Relaxed structures: In0.1875Ga0.8125As0.6875P0.3125/GaAs0.8125P0.1875 on GaAs(001)

Each layer is strained to the substrate's lattice, and an alloy is one quasirandom cell.

A superlattice of the two layers (As38Ga44In4P10), relaxed in r2SCAN:
96
Lattice="7.9917 0 0 0 7.9917 0 0 0 33.7458" pbc="T T T"
Ga 3.997 4.042 0.637
Ga 0.004 3.997 0.69
Ga 4.03 7.949 0.733
In 7.962 0.001 0.75
As 2.027 4.005 2.083
As 5.97 3.996 2.065
As 2.096 7.983 2.228
P 5.894 7.99 2.187
Ga 5.949 1.987 3.493
Ga 5.956 6.004 3.474
Ga 2.041 2.046 3.555
Ga 2.036 5.946 3.572
As 7.971 2.091 4.88
As 7.953 5.901 4.864
As 4.018 2.012 4.993
As 4.039 5.977 4.979
Ga 4.065 4 6.405
Ga 7.908 4.01 6.398
Ga 4.028 7.985 6.385
In 7.972 7.979 6.387
As 2.008 4.07 7.717
P 5.967 3.988 7.817
As 2.103 7.905 7.842
As 5.9 0.016 7.933
Ga 5.923 5.917 9.219
In 2.029 2.031 9.309
Ga 5.951 2.083 9.269
Ga 2.089 5.949 9.259
As 7.987 5.899 10.541
P 7.874 2.098 10.632
P 4.022 5.963 10.665
P 4.106 2.016 10.751
In 7.92 0.018 12.047
Ga 4.02 4.006 12.039
Ga 7.962 3.976 12.03
Ga 4.069 7.973 12.026
As 1.994 3.986 13.422
As 2.095 0.005 13.47
As 5.992 4.011 13.475
P 5.89 7.978 13.533
Ga 5.964 1.966 14.846
Ga 2.01 5.982 14.847
Ga 2.016 2.005 14.866
Ga 5.971 6.027 14.866
As 0 6.007 16.244
As 3.996 2.007 16.29
As 7.982 1.984 16.251
As 3.986 5.983 16.285
Ga 3.998 3.996 17.696
Ga 7.983 4.004 17.655
Ga 0.003 7.984 17.68
Ga 3.988 7.99 17.681
As 1.988 4.003 19.081
As 5.998 4.005 19.09
As 1.997 7.985 19.095
As 5.99 7.982 19.086
Ga 1.99 2.001 20.482
Ga 5.999 1.997 20.48
Ga 2.033 5.991 20.514
Ga 5.956 5.995 20.516
As 3.995 2 21.87
As 7.99 1.998 21.9
P 3.994 5.992 21.866
As 7.991 5.994 21.896
Ga 3.996 4.042 23.232
Ga 3.995 7.945 23.228
Ga 7.991 3.999 23.308
Ga 0 7.989 23.306
As 2.024 4.004 24.678
As 5.967 4.004 24.679
As 2.023 7.985 24.674
As 5.969 7.984 24.675
Ga 2.054 1.996 26.079
Ga 5.939 1.997 26.08
Ga 2.046 5.996 26.09
Ga 5.946 5.996 26.093
P 3.996 1.993 27.441
P 3.996 6 27.442
As 0.001 2 27.45
As 0.002 5.993 27.451
Ga 3.994 3.997 28.743
Ga 3.998 0.001 28.77
Ga 0.004 4.003 28.866
Ga 0.001 7.986 28.856
As 2.048 4.006 30.216
As 5.948 4.007 30.203
As 2.026 7.984 30.224
As 5.97 7.986 30.226
Ga 2.036 2.001 31.611
Ga 5.964 2.011 31.604
Ga 5.925 5.986 31.643
Ga 2.076 5.994 31.651
As 0.002 2.075 32.955
As 0.001 5.919 32.958
As 4.002 1.978 33.059
P 4.005 6.016 33.057
